Relaxed structures from a DFT study of an N vacancy near the interface of SiO2 on GaN(1-100)

They can include metastable forms and reference structures, such as a clean host or a free molecule. Learned potentials proposed many of the starting structures, and made any amorphous part.

A periodic cell (Ga80H4N79O70Si35, net moment 1 μB), relaxed in HSE06:
268
Lattice="12.7344 0 0 0 10.3688 0 -0.7418 0.9081 25.2844" pbc="T T T"
N 10.888 4.681 0.447
Ga 10.887 2.712 0.616
N 4.507 4.941 0.633
Ga 1.39 8.071 0.609
N 10.873 9.868 0.65
N 1.487 10.059 0.608
Ga 1.366 2.816 0.705
N 1.374 4.765 0.69
Ga 10.924 7.911 0.662
Ga 7.759 7.962 0.674
N 7.654 4.484 0.768
Ga 4.578 8.089 0.827
N 7.765 9.916 0.888
N 4.682 10.063 0.903
Ga 4.539 3.019 0.991
Ga 7.647 2.558 1.129
Ga 12.531 0.239 1.507
Ga 12.463 5.422 1.492
N 12.496 2.184 1.596
Ga 9.309 5.305 1.559
Ga 2.928 5.528 1.615
N 9.34 7.262 1.634
N 12.551 7.377 1.589
Ga 9.385 0.183 1.739
Ga 2.999 0.293 1.719
N 2.923 2.234 1.708
Ga 6.141 5.429 1.654
N 6.176 7.37 1.689
N 2.923 7.464 1.67
N 9.429 2.12 1.768
Ga 6.28 0.254 1.872
Ga 6.096 2.824 3.392
Ga 12.499 2.817 3.432
N 2.957 4.817 3.442
N 9.348 4.752 3.437
N 12.499 4.781 3.365
Ga 12.529 8.003 3.428
N 12.531 9.966 3.381
Ga 9.37 2.801 3.548
Ga 2.945 2.858 3.52
N 6.153 4.797 3.487
Ga 9.347 7.944 3.469
Ga 2.94 8.029 3.511
Ga 6.169 7.976 3.53
N 9.357 9.903 3.538
N 2.964 9.981 3.515
N 6.163 9.927 3.629
Ga 1.351 0.247 4.383
Ga 10.965 0.209 4.391
N 1.345 2.202 4.396
N 4.55 2.186 4.405
N 7.726 2.189 4.402
N 10.96 2.166 4.434
Ga 1.342 5.427 4.354
Ga 4.547 5.429 4.396
Ga 7.763 5.397 4.393
Ga 10.94 5.409 4.357
N 7.766 7.345 4.429
N 1.354 7.378 4.415
N 4.541 7.378 4.421
N 10.958 7.358 4.392
Ga 4.547 0.234 4.454
Ga 7.777 0.231 4.459
Ga 1.359 2.831 6.229
Ga 4.57 2.83 6.237
Ga 7.744 2.823 6.237
Ga 10.938 2.822 6.249
N 1.36 4.787 6.201
N 4.558 4.784 6.231
N 7.759 4.775 6.235
N 10.937 4.778 6.209
Ga 10.955 7.999 6.237
N 1.367 9.968 6.22
N 10.954 9.952 6.231
Ga 1.37 8.012 6.254
Ga 4.548 8.009 6.263
Ga 7.76 8.001 6.258
N 4.548 9.96 6.27
N 7.763 9.955 6.278
N 2.963 2.192 7.127
Ga 2.953 5.423 7.135
Ga 6.163 5.419 7.146
N 6.158 2.186 7.153
N 9.341 2.187 7.168
N 12.518 2.184 7.166
Ga 9.353 5.411 7.154
Ga 12.515 5.421 7.154
N -0.199 7.372 7.206
N 2.954 7.377 7.199
N 6.148 7.37 7.165
N 9.365 7.364 7.158
Ga -0.206 10.598 7.164
Ga 2.951 10.604 7.158
Ga 6.152 10.598 7.158
Ga 9.364 10.599 7.158
Ga -0.223 2.83 8.986
Ga 2.966 2.829 8.955
Ga 6.164 2.833 8.98
Ga 9.338 2.827 9.01
N -0.221 4.787 8.996
N 2.955 4.788 8.967
N 6.169 4.787 8.987
N 9.353 4.777 8.997
Ga 6.143 8.008 9.002
Ga 9.372 8.009 8.987
N -0.204 9.958 8.994
N 2.957 9.965 8.987
N 6.146 9.958 8.98
N 9.355 9.966 8.989
Ga -0.18 8.01 9.059
Ga 2.957 8.018 9.054
N 1.375 2.173 9.856
N 4.567 2.179 9.858
N 7.738 2.205 9.942
N 10.93 2.195 9.936
Ga 1.373 5.449 9.907
Ga 4.558 5.434 9.87
Ga 7.768 5.399 9.93
N 7.764 7.353 9.857
Ga 1.381 10.575 9.934
Ga 4.551 10.587 9.902
Ga 7.738 10.617 9.869
Ga 10.946 10.603 9.908
Ga 10.928 5.406 9.951
N 4.55 7.384 9.977
N 10.953 7.361 9.952
N 1.402 7.394 10.078
Ga 1.381 2.866 11.634
Ga 7.773 8.029 11.641
Ga 4.554 2.841 11.656
N 1.364 4.829 11.716
N 4.562 4.798 11.672
N 10.949 9.949 11.723
N 4.532 9.953 11.721
N 7.722 9.974 11.667
Ga 7.715 2.828 11.802
Ga 10.941 2.844 11.774
N 7.788 4.771 11.791
N 10.906 4.792 11.805
Ga 4.576 8.018 11.842
Ga 10.959 8.001 11.773
N 1.387 9.928 11.757
Ga 1.413 8.008 12.014
N 2.954 2.223 12.514
N -0.161 2.144 12.609
N 9.337 2.142 12.633
Ga 6.147 5.371 12.644
N 6.251 7.327 12.604
N 9.32 7.419 12.644
Ga 9.325 10.577 12.586
N 6.093 2.134 12.71
Ga -0.212 5.366 12.746
Ga 2.987 5.405 12.653
Ga -0.201 10.543 12.688
Ga 6.135 10.539 12.656
Ga 2.963 10.611 12.712
Ga 9.34 5.438 12.809
N -0.241 7.321 12.909
N 3.103 7.364 13.103
H 9.36 2.413 13.615
Si 0.046 2.76 14.239
Si 2.902 2.856 14.156
O -0.178 4.339 14.246
O 2.894 4.44 14.152
O 5.989 4.399 14.169
Si 6.373 7.961 14.248
Si 9.216 8.178 14.249
O 6.095 9.53 14.177
O 9.16 9.77 14.181
H 2.888 10.276 14.194
Si 5.762 2.83 14.314
O -0.229 9.614 14.262
Si 12.148 8.078 14.513
O 9.447 5.055 14.592
O 1.515 2.296 14.774
O 4.281 2.344 14.809
O 5.213 7.073 14.938
Si 3.638 7.48 14.884
O 7.829 7.601 14.883
O 10.604 7.755 14.932
O 11.66 1.937 15.058
O 6.688 2.152 15.415
O 3.697 8.914 15.679
O 2.851 6.453 15.845
O 0.156 7.403 15.768
Si 9.344 4.731 16.161
O 7.887 4.149 16.512
Si 11.367 2.327 16.593
O 10.371 3.561 16.583
Si 7.257 2.714 16.813
O 8.234 1.502 17.165
O 0.024 2.769 17.267
O 9.595 5.885 17.262
Si 3.899 9.169 17.284
O 10.775 1.068 17.405
Si 0.092 7.598 17.388
Si 2.782 6.427 17.476
O 0.395 9.171 17.607
O 2.794 10.299 17.638
O 1.244 6.6 17.935
O 6.249 2.967 18.03
O 3.624 7.72 17.964
O 5.286 9.632 18.005
Si 9.366 1.102 18.198
O 3.414 5.113 18.165
O 11.479 7.284 18.198
Si 1.444 10.013 18.484
Si 10.109 6.55 18.635
Si 0.427 2.54 18.811
O 9.061 10.041 18.798
O 0.821 1.002 19.041
O 1.628 3.507 19.143
O 8.941 7.535 19.147
O 9.416 2.248 19.339
O 4.127 2.823 19.382
Si 3.095 4.051 19.353
Si 5.713 2.583 19.492
Si 5.644 9.873 19.595
O 1.849 9.065 19.701
O 6.04 1.049 19.819
O 11.944 2.958 19.762
Si 8.576 8.931 19.844
O 10.41 5.617 19.949
O 6.964 9.028 20.048
Si 10.597 2.411 20.435
O 4.339 9.584 20.529
O 6.367 3.46 20.69
O 3.144 4.702 20.822
Si 2.939 8.812 20.841
O 3.314 7.262 20.884
O 10.909 0.937 20.978
O 8.149 5.337 21.195
O 9.457 9.12 21.209
Si 9.749 5.089 21.34
O 5.479 5.858 21.258
O 10.083 3.509 21.492
Si 6.669 4.792 21.546
Si 3.877 5.929 21.531
O -0.629 9.03 21.78
Si 10.744 9.929 21.798
O 2.111 9.185 22.169
O 10.33 5.762 22.727
Si 0.625 9.324 22.8
O 3.456 5.876 23.104
O 0.396 10.911 23.13
O 6.648 4.587 23.16
O 10.568 10.421 23.322
O 8.241 11.071 23.806
O 2.695 1.092 23.919
O 5.452 11.157 23.927
O 8.234 6.463 24.027
Si 9.846 6.422 24.135
O 5.64 6.733 24.187
O 0.567 8.457 24.157
Si 9.775 1.029 24.295
Si 1.123 1.352 24.288
Si 6.86 5.702 24.305
O 10.124 2.587 24.386
O 0.749 2.899 24.379
Si 4.034 6.679 24.371
O 10.373 7.898 24.379
H 7.052 8.675 24.442
O 3.57 8.195 24.503
Si 6.91 1.178 24.569
Si 4.1 1.402 24.616
O 7.026 2.743 24.78
O 4.271 2.979 24.823
H 0.663 6.004 25.009

A periodic cell (Ga80H4N79O70Si35, charge -1), relaxed in HSE06:
268
Lattice="12.7344 0 0 0 10.3688 0 -0.7418 0.9081 25.2844" pbc="T T T"
N 10.888 4.655 0.447
Ga 10.893 2.68 0.605
N 4.487 4.947 0.637
Ga 7.769 7.917 0.649
Ga 1.401 8.071 0.608
N 10.896 9.838 0.64
N 1.508 10.055 0.595
Ga 1.376 2.811 0.708
N 1.368 4.761 0.695
Ga 10.918 7.883 0.663
N 7.63 4.398 0.791
Ga 4.601 8.096 0.824
N 7.819 9.84 0.836
N 4.714 10.058 0.914
Ga 7.641 2.415 1.119
Ga 4.602 3.02 1.165
Ga 12.546 0.233 1.493
Ga 12.458 5.407 1.49
N 12.502 2.174 1.592
Ga 9.286 5.255 1.558
Ga 2.929 5.524 1.614
N 9.344 7.219 1.635
N 12.555 7.364 1.581
Ga 9.398 0.157 1.72
Ga 3.025 0.293 1.715
N 2.891 2.219 1.719
Ga 6.126 5.402 1.666
N 6.187 7.35 1.683
N 2.929 7.466 1.665
Ga 6.37 0.31 1.841
N 9.47 2.091 1.766
Ga 5.951 2.893 3.321
Ga 12.478 2.807 3.423
N 9.336 4.741 3.446
N 12.488 4.774 3.367
Ga 12.523 7.999 3.418
N 12.527 9.962 3.376
Ga 2.923 2.849 3.524
Ga 9.335 2.787 3.53
N 2.944 4.818 3.451
N 6.147 4.859 3.531
Ga 9.338 7.938 3.457
Ga 2.936 8.035 3.502
Ga 6.168 7.982 3.51
N 9.349 9.896 3.532
N 2.957 9.981 3.517
N 6.159 9.926 3.603
Ga 1.332 5.426 4.348
Ga 10.926 5.404 4.347
Ga 1.345 0.25 4.372
Ga 4.552 0.239 4.437
Ga 10.953 0.21 4.375
Ga 7.753 0.251 4.429
N 1.316 2.203 4.407
N 7.67 2.208 4.369
N 10.938 2.164 4.434
Ga 4.533 5.449 4.403
Ga 7.756 5.409 4.399
N 1.346 7.379 4.413
N 4.531 7.395 4.422
N 7.766 7.358 4.431
N 10.953 7.355 4.389
N 4.499 2.18 4.457
Ga 1.342 2.834 6.227
Ga 4.547 2.837 6.247
Ga 7.717 2.829 6.2
Ga 10.921 2.825 6.238
N 1.347 4.792 6.207
N 4.542 4.794 6.246
N 7.75 4.782 6.245
N 10.925 4.783 6.211
Ga 1.361 8.017 6.244
Ga 7.752 8.018 6.244
Ga 10.944 8.003 6.224
N 1.357 9.972 6.22
N 10.943 9.956 6.227
Ga 4.539 8.02 6.255
N 4.54 9.967 6.27
N 7.751 9.971 6.266
N 2.938 2.199 7.146
Ga 2.939 5.431 7.134
Ga 6.152 5.427 7.14
Ga 9.341 5.418 7.148
Ga 12.503 5.427 7.148
Ga 2.943 10.613 7.147
Ga 6.143 10.61 7.146
Ga 9.35 10.61 7.141
N 6.146 2.196 7.158
N 9.319 2.196 7.159
N 12.499 2.191 7.17
N -0.209 7.379 7.206
N 2.943 7.385 7.201
N 6.141 7.38 7.164
N 9.356 7.373 7.157
Ga 12.517 10.604 7.152
Ga -0.237 2.838 8.981
Ga 2.95 2.839 8.958
Ga 6.155 2.844 8.973
Ga 9.323 2.835 8.994
N -0.232 4.796 8.999
N 2.942 4.798 8.975
N 6.159 4.798 8.991
N 9.344 4.786 8.999
Ga -0.191 8.019 9.049
Ga 2.947 8.028 9.047
Ga 6.134 8.019 8.992
Ga 9.362 8.02 8.976
N -0.215 9.967 8.992
N 2.946 9.974 8.986
N 6.136 9.969 8.978
N 9.344 9.976 8.983
N 1.359 2.183 9.862
N 4.556 2.19 9.859
N 7.728 2.215 9.941
N 10.915 2.205 9.934
Ga 4.548 5.444 9.866
Ga 7.758 5.41 9.923
Ga 10.917 5.416 9.946
Ga 1.361 5.459 9.905
N 7.756 7.364 9.856
Ga 1.371 10.585 9.926
Ga 4.542 10.598 9.893
Ga 7.728 10.628 9.859
Ga 10.934 10.613 9.898
N 4.54 7.395 9.976
N 10.943 7.371 9.951
N 1.391 7.404 10.08
Ga 1.37 2.877 11.632
Ga 7.765 8.04 11.634
Ga 4.545 2.852 11.65
N 1.354 4.841 11.719
N 4.553 4.809 11.674
N 4.523 9.964 11.718
N 7.714 9.984 11.663
N 10.94 9.96 11.719
Ga 7.707 2.839 11.793
Ga 10.93 2.854 11.767
N 7.78 4.782 11.791
N 10.897 4.803 11.806
Ga 4.567 8.029 11.834
Ga 10.949 8.012 11.766
N 1.377 9.939 11.756
Ga 1.401 8.018 12.005
N 2.946 2.235 12.514
N -0.172 2.155 12.609
N 9.327 2.152 12.631
Ga 2.978 5.416 12.65
Ga 6.139 5.381 12.639
N 6.243 7.338 12.602
N 9.312 7.43 12.644
Ga 6.126 10.55 12.648
Ga 9.315 10.588 12.579
N 6.084 2.145 12.705
Ga -0.222 5.376 12.744
Ga -0.211 10.553 12.682
Ga 2.954 10.621 12.706
Ga 9.331 5.448 12.804
N -0.25 7.332 12.91
N 3.096 7.374 13.103
H 9.35 2.423 13.614
Si 0.039 2.772 14.236
Si 2.897 2.867 14.153
O -0.186 4.35 14.248
O 5.985 4.409 14.169
O 2.89 4.451 14.152
Si 6.366 7.973 14.242
Si 9.209 8.19 14.244
O 6.088 9.542 14.173
O 9.154 9.782 14.178
H 2.881 10.291 14.19
Si 5.758 2.839 14.307
O -0.24 9.627 14.261
Si 12.139 8.091 14.511
O 9.438 5.065 14.591
O 1.509 2.31 14.774
O 4.277 2.357 14.809
O 5.207 7.085 14.938
Si 3.631 7.488 14.878
O 7.821 7.615 14.882
O 10.595 7.767 14.933
O 11.657 1.946 15.056
O 6.69 2.158 15.402
O 3.691 8.921 15.677
O 2.846 6.46 15.843
O 0.147 7.42 15.771
Si 9.339 4.736 16.159
O 7.884 4.151 16.513
Si 11.364 2.334 16.591
O 10.367 3.567 16.581
Si 7.251 2.715 16.805
O 8.227 1.505 17.165
O 0.02 2.774 17.266
O 9.592 5.888 17.261
Si 3.899 9.172 17.281
O 10.77 1.073 17.397
Si 0.087 7.605 17.392
Si 2.779 6.431 17.474
O 0.394 9.175 17.622
O 2.796 10.303 17.637
O 1.24 6.604 17.931
O 6.228 2.966 18.008
O 3.621 7.724 17.96
O 5.292 9.626 17.998
Si 9.363 1.104 18.195
O 3.41 5.118 18.162
O 11.477 7.28 18.202
Si 1.449 10.019 18.491
Si 10.105 6.546 18.64
Si 0.424 2.549 18.811
O 9.066 10.039 18.789
O 0.828 1.013 19.038
O 1.618 3.525 19.139
O 8.938 7.536 19.142
O 9.415 2.246 19.337
O 4.111 2.819 19.365
Si 3.09 4.057 19.355
Si 5.7 2.585 19.476
Si 5.653 9.871 19.589
O 1.861 9.078 19.707
O 6.037 1.052 19.797
O 11.938 2.961 19.758
Si 8.591 8.933 19.846
O 10.394 5.609 19.95
O 6.978 9.038 20.047
Si 10.595 2.407 20.438
O 4.354 9.576 20.522
O 6.356 3.465 20.663
O 3.149 4.699 20.824
Si 2.955 8.804 20.842
O 3.32 7.252 20.85
O 10.915 0.932 20.966
O 8.136 5.321 21.206
O 9.49 9.113 21.197
Si 9.738 5.082 21.35
O 5.476 5.856 21.257
O 10.077 3.502 21.49
Si 3.875 5.932 21.539
Si 6.654 4.778 21.554
O -0.585 9.038 21.755
Si 10.779 9.921 21.794
O 2.145 9.167 22.176
O 10.33 5.755 22.724
Si 0.655 9.328 22.801
O 3.435 5.898 23.098
O 0.463 10.918 23.111
O 6.601 4.528 23.152
O 10.634 10.4 23.319
O 8.29 10.996 23.754
O 2.743 1.185 23.936
O 5.483 11.205 23.924
O 8.218 6.353 24.029
Si 9.826 6.386 24.146
O 5.634 6.665 24.193
O 0.567 8.459 24.15
Si 9.805 0.994 24.285
Si 1.157 1.373 24.289
Si 6.833 5.612 24.334
O 10.17 2.548 24.371
O 0.726 2.905 24.37
Si 4.028 6.668 24.39
O 10.325 7.875 24.369
H 7.065 8.563 24.426
Si 6.976 1.147 24.538
O 3.604 8.202 24.494
Si 4.151 1.45 24.663
O 7.213 2.704 24.727
O 4.36 3.01 24.948
H 0.66 5.998 25.013

A periodic cell (Ga80H4N79O70Si35, charge -1, net moment 2 μB), relaxed in HSE06:
268
Lattice="12.7344 0 0 0 10.3688 0 -0.7418 0.9081 25.2844" pbc="T T T"
N 10.894 4.718 0.427
Ga 10.906 2.747 0.62
N 4.533 4.914 0.62
Ga 1.386 8.06 0.618
N 10.841 9.904 0.647
N 1.452 10.045 0.613
Ga 1.385 2.808 0.696
N 7.717 4.64 0.719
N 1.379 4.759 0.679
Ga 10.919 7.949 0.658
Ga 7.732 8.01 0.704
Ga 4.554 8.058 0.808
N 4.61 10 0.869
Ga 4.593 2.943 0.989
N 7.692 9.959 0.951
Ga 7.678 2.745 1.243
Ga 12.51 0.253 1.506
Ga 12.474 5.432 1.482
N 12.507 2.197 1.592
Ga 9.331 5.368 1.56
Ga 2.951 5.494 1.602
N 9.346 7.314 1.638
N 12.54 7.386 1.589
Ga 9.34 0.212 1.749
Ga 2.981 0.284 1.716
N 2.909 2.219 1.709
Ga 6.151 5.427 1.652
N 2.91 7.431 1.67
N 6.156 7.368 1.688
N 9.469 2.139 1.756
Ga 6.145 0.282 1.929
Ga 6.175 2.774 3.271
Ga 12.513 2.819 3.427
N 2.959 4.802 3.439
N 9.358 4.759 3.43
N 12.503 4.785 3.359
Ga 12.529 8.007 3.428
N 12.527 9.97 3.383
Ga 2.975 2.841 3.51
Ga 9.37 2.798 3.546
N 6.149 4.798 3.486
Ga 6.161 7.946 3.536
Ga 2.943 8.017 3.504
Ga 9.348 7.958 3.476
N 9.359 9.91 3.546
N 2.961 9.969 3.519
N 6.156 9.862 3.679
Ga 1.352 5.422 4.341
Ga 1.354 0.246 4.376
Ga 4.556 0.238 4.448
Ga 10.963 0.218 4.388
N 1.358 2.2 4.397
N 4.588 2.188 4.391
N 7.766 2.157 4.443
N 10.976 2.172 4.435
Ga 4.555 5.407 4.387
Ga 7.758 5.378 4.381
Ga 10.943 5.409 4.351
N 7.775 7.328 4.432
N 1.352 7.374 4.415
N 4.527 7.356 4.429
N 10.962 7.36 4.397
Ga 7.767 0.214 4.462
Ga 1.369 2.828 6.22
Ga 4.588 2.822 6.21
Ga 7.753 2.809 6.239
Ga 10.944 2.819 6.245
N 1.364 4.785 6.199
N 4.561 4.776 6.237
N 7.764 4.765 6.238
N 10.941 4.777 6.21
Ga 1.373 8.009 6.246
Ga 10.956 7.998 6.233
N 1.367 9.964 6.222
N 10.955 9.952 6.236
Ga 4.547 8.005 6.253
Ga 7.761 7.991 6.251
N 7.767 9.939 6.294
N 4.544 9.956 6.279
N 2.973 2.19 7.124
Ga 2.959 5.418 7.126
Ga 6.166 5.41 7.137
Ga 9.354 5.405 7.146
Ga 12.52 5.419 7.145
N -0.208 2.184 7.167
N 6.163 2.177 7.163
N 9.354 2.183 7.184
N -0.196 7.37 7.208
N 2.954 7.373 7.201
N 6.147 7.362 7.166
N 9.369 7.358 7.161
Ga -0.204 10.597 7.158
Ga 2.953 10.604 7.152
Ga 6.153 10.591 7.153
Ga 9.364 10.597 7.155
Ga 2.972 2.827 8.944
Ga -0.219 2.829 8.98
Ga 6.166 2.83 8.975
Ga 9.343 2.825 9.011
N -0.218 4.786 8.996
N 2.957 4.786 8.968
N 6.172 4.784 8.989
N 9.356 4.775 8.999
Ga 2.958 8.017 9.046
Ga 6.144 8.005 8.993
Ga 9.372 8.007 8.98
N -0.203 9.957 8.996
N 2.957 9.963 8.989
N 6.146 9.954 8.985
N 9.357 9.963 8.995
Ga -0.179 8.009 9.051
N 1.379 2.173 9.855
N 4.569 2.177 9.861
N 7.74 2.203 9.948
N 10.936 2.194 9.941
Ga 1.375 5.447 9.899
Ga 4.56 5.431 9.863
Ga 7.769 5.397 9.925
Ga 10.931 5.406 9.944
N 7.765 7.351 9.858
Ga 1.383 10.576 9.928
Ga 4.553 10.586 9.896
Ga 7.739 10.615 9.864
Ga 10.948 10.603 9.904
N 4.551 7.382 9.976
N 10.955 7.36 9.951
N 1.404 7.392 10.078
Ga 1.382 2.866 11.627
Ga 7.773 8.03 11.635
Ga 4.555 2.841 11.652
N 1.364 4.829 11.714
N 4.563 4.798 11.671
N 10.95 9.949 11.724
N 4.533 9.953 11.722
N 7.722 9.974 11.668
Ga 7.716 2.828 11.8
Ga 10.943 2.843 11.771
N 7.789 4.771 11.794
N 10.908 4.792 11.804
Ga 4.577 8.018 11.832
Ga 10.958 8.001 11.765
N 1.387 9.928 11.756
Ga 1.411 8.007 12.001
N 2.953 2.223 12.513
N -0.159 2.144 12.609
N 9.339 2.142 12.634
Ga 2.987 5.404 12.645
Ga 6.148 5.371 12.639
N 6.251 7.328 12.604
N 9.32 7.419 12.643
Ga 9.325 10.577 12.582
N 6.093 2.135 12.715
Ga -0.211 5.364 12.741
Ga -0.2 10.542 12.684
Ga 6.135 10.54 12.653
Ga 2.963 10.61 12.707
Ga 9.343 5.438 12.803
N -0.241 7.32 12.903
N 3.105 7.364 13.097
H 9.364 2.412 13.617
O 2.89 4.441 14.147
Si 0.044 2.76 14.236
Si 2.898 2.857 14.152
O -0.18 4.338 14.245
O 5.985 4.403 14.17
Si 6.374 7.963 14.244
Si 9.216 8.179 14.244
O 6.096 9.532 14.178
O 9.161 9.771 14.181
H 2.887 10.284 14.191
Si 5.757 2.834 14.315
O -0.227 9.611 14.261
Si 12.148 8.075 14.503
O 9.459 5.054 14.589
O 1.513 2.299 14.777
O 4.276 2.348 14.811
O 5.212 7.078 14.939
Si 3.635 7.479 14.87
O 7.829 7.603 14.882
O 10.604 7.757 14.929
O 11.658 1.934 15.054
O 6.672 2.162 15.429
O 3.686 8.911 15.672
O 2.847 6.449 15.826
O 0.156 7.388 15.753
Si 9.354 4.728 16.157
O 7.894 4.155 16.503
Si 11.362 2.31 16.591
O 10.379 3.556 16.585
Si 7.254 2.728 16.818
O 8.228 1.514 17.164
O 0.022 2.729 17.273
O 9.603 5.882 17.258
Si 3.892 9.158 17.277
O 10.758 1.049 17.392
Si 0.093 7.585 17.37
Si 2.782 6.412 17.455
O 0.399 9.157 17.584
O 2.788 10.287 17.64
O 1.242 6.582 17.917
O 3.626 7.702 17.948
O 6.263 2.995 18.047
O 5.277 9.625 17.995
O 3.411 5.091 18.129
Si 9.356 1.106 18.199
O 11.48 7.288 18.183
Si 1.442 9.981 18.484
Si 10.111 6.556 18.63
Si 0.436 2.503 18.815
O 9.022 10.053 18.802
O 0.811 0.961 19.058
O 1.662 3.448 19.11
O 8.939 7.544 19.128
O 9.433 2.264 19.324
Si 3.1 4.055 19.345
O 4.166 2.859 19.434
Si 5.748 2.591 19.515
Si 5.623 9.875 19.587
O 1.852 9.003 19.675
O 6.055 1.044 19.793
O 11.967 2.942 19.774
Si 8.546 8.928 19.837
O 10.429 5.632 19.941
O 6.931 9.006 20.034
Si 10.604 2.413 20.436
O 4.302 9.634 20.511
O 6.441 3.419 20.721
O 3.08 4.76 20.783
Si 2.927 8.818 20.85
O 3.392 7.298 20.934
O 10.888 0.929 20.964
O 8.168 5.349 21.163
O 9.411 9.123 21.205
Si 9.768 5.107 21.338
O 5.474 5.778 21.256
O 10.098 3.524 21.481
Si 3.878 5.917 21.544
Si 6.71 4.772 21.563
O 12.036 9.019 21.806
Si 10.688 9.938 21.811
O 2.045 9.193 22.136
O 10.359 5.785 22.713
Si 0.573 9.316 22.809
O 3.439 5.831 23.102
O 0.304 10.894 23.145
O 6.749 4.6 23.175
O 10.439 10.458 23.307
O 8.159 0.877 23.877
O 2.629 0.977 23.878
O 8.263 6.553 23.935
O 5.41 11.172 23.94
Si 9.865 6.466 24.118
O 5.629 6.737 24.09
O 0.557 8.444 24.159
Si 9.721 1.095 24.313
Si 1.084 1.32 24.289
Si 6.902 5.786 24.274
O 10.13 2.639 24.375
O 0.736 2.872 24.372
Si 4.035 6.646 24.363
O 10.404 7.937 24.371
O 3.544 8.155 24.483
H 7.05 8.714 24.471
Si 4.015 1.361 24.595
Si 6.809 1.265 24.664
O 4.047 2.949 24.726
O 6.767 2.821 24.945
H 0.674 6.003 25
